Relaxed crystal structures

TlAg3TiSe4 (P-43m), relaxed in r2SCAN+rVV10:
{"group": "P-43m", "cell": {"a": 6.327}, "sites": [["Tl", "1a", 0, 0, 0], ["Ag", "3c", 0, 0.5, 0.5], ["Ti", "1b", 0.5, 0.5, 0.5], ["Se", "4e", 0.2788, 0.2788, 0.2788]]}

AgCu3TiSe4 (P-43m), relaxed in r2SCAN+rVV10:
{"group": "P-43m", "cell": {"a": 5.736}, "sites": [["Ag", "1a", 0, 0, 0], ["Cu", "3c", 0, 0.5, 0.5], ["Ti", "1b", 0.5, 0.5, 0.5], ["Se", "4e", 0.2599, 0.2599, 0.2599]]}

TlCu3TiSe4 (P-43m), relaxed in r2SCAN+rVV10:
{"group": "P-43m", "cell": {"a": 6.021}, "sites": [["Tl", "1a", 0, 0, 0], ["Cu", "3c", 0, 0.5, 0.5], ["Ti", "1b", 0.5, 0.5, 0.5], ["Se", "4e", 0.2743, 0.2743, 0.2743]]}

NaLi3TiSe4 (P-43m), relaxed in r2SCAN+rVV10:
{"group": "P-43m", "cell": {"a": 6.12}, "sites": [["Na", "1a", 0, 0, 0], ["Li", "3c", 0, 0.5, 0.5], ["Ti", "1b", 0.5, 0.5, 0.5], ["Se", "4e", 0.276, 0.276, 0.276]]}

NaCu3TiSe4 (P-43m), relaxed in r2SCAN+rVV10:
{"group": "P-43m", "cell": {"a": 5.825}, "sites": [["Na", "1a", 0, 0, 0], ["Cu", "3c", 0, 0.5, 0.5], ["Ti", "1b", 0.5, 0.5, 0.5], ["Se", "4e", 0.265, 0.265, 0.265]]}

Li3CuTiSe4 (P-42m), relaxed in r2SCAN+rVV10:
{"group": "P-42m", "cell": {"a": 6.003, "c": 5.572}, "sites": [["Li", "1a", 0, 0, 0], ["Li", "2f", 0.5, 0, 0.5], ["Cu", "1d", 0.5, 0.5, 0], ["Ti", "1b", 0.5, 0.5, 0.5], ["Se", "4n", 0.2684, 0.2684, 0.2543]]}

KLi3TiSe4 (P-43m), relaxed in r2SCAN+rVV10:
{"group": "P-43m", "cell": {"a": 6.336}, "sites": [["K", "1a", 0, 0, 0], ["Li", "3c", 0, 0.5, 0.5], ["Ti", "1b", 0.5, 0.5, 0.5], ["Se", "4e", 0.2845, 0.2845, 0.2845]]}

Cu3AuTiSe4 (P-43m), relaxed in r2SCAN+rVV10:
{"group": "P-43m", "cell": {"a": 5.714}, "sites": [["Au", "1a", 0, 0, 0], ["Cu", "3c", 0, 0.5, 0.5], ["Ti", "1b", 0.5, 0.5, 0.5], ["Se", "4e", 0.2581, 0.2581, 0.2581]]}

RbLi3TiSe4 (P-43m), relaxed in r2SCAN+rVV10:
{"group": "P-43m", "cell": {"a": 6.437}, "sites": [["Rb", "1a", 0, 0, 0], ["Li", "3c", 0, 0.5, 0.5], ["Ti", "1b", 0.5, 0.5, 0.5], ["Se", "4e", 0.2881, 0.2881, 0.2881]]}

KLi3TiSe4 (R3m), relaxed in r2SCAN+rVV10:
{"group": "R3m", "cell": {"a": 9.352, "c": 9.462}, "sites": [["K", "3a", 0, 0, 0], ["Li", "9b", 0.1581, 0.8419, 0.4155], ["Ti", "3a", 0, 0, 0.601], ["Se", "3a", 0, 0, 0.3499], ["Se", "9b", 0.1364, 0.8636, 0.6908]]}

Li3TlTiSe4 (R3m), relaxed in r2SCAN+rVV10:
{"group": "R3m", "cell": {"a": 9.332, "c": 9.417}, "sites": [["Tl", "3a", 0, 0, 0], ["Li", "9b", 0.1581, 0.8419, 0.4196], ["Ti", "3a", 0, 0, 0.6059], ["Se", "3a", 0, 0, 0.3533], ["Se", "9b", 0.137, 0.863, 0.6963]]}

Li3TlTiSe4 (R3m), relaxed in r2SCAN:
{"group": "R3m", "cell": {"a": 9.394, "c": 9.558}, "sites": [["Tl", "3a", 0, 0, 0], ["Li", "9b", 0.1586, 0.8414, 0.4194], ["Ti", "3a", 0, 0, 0.6036], ["Se", "3a", 0, 0, 0.3548], ["Se", "9b", 0.1363, 0.8637, 0.6926]]}
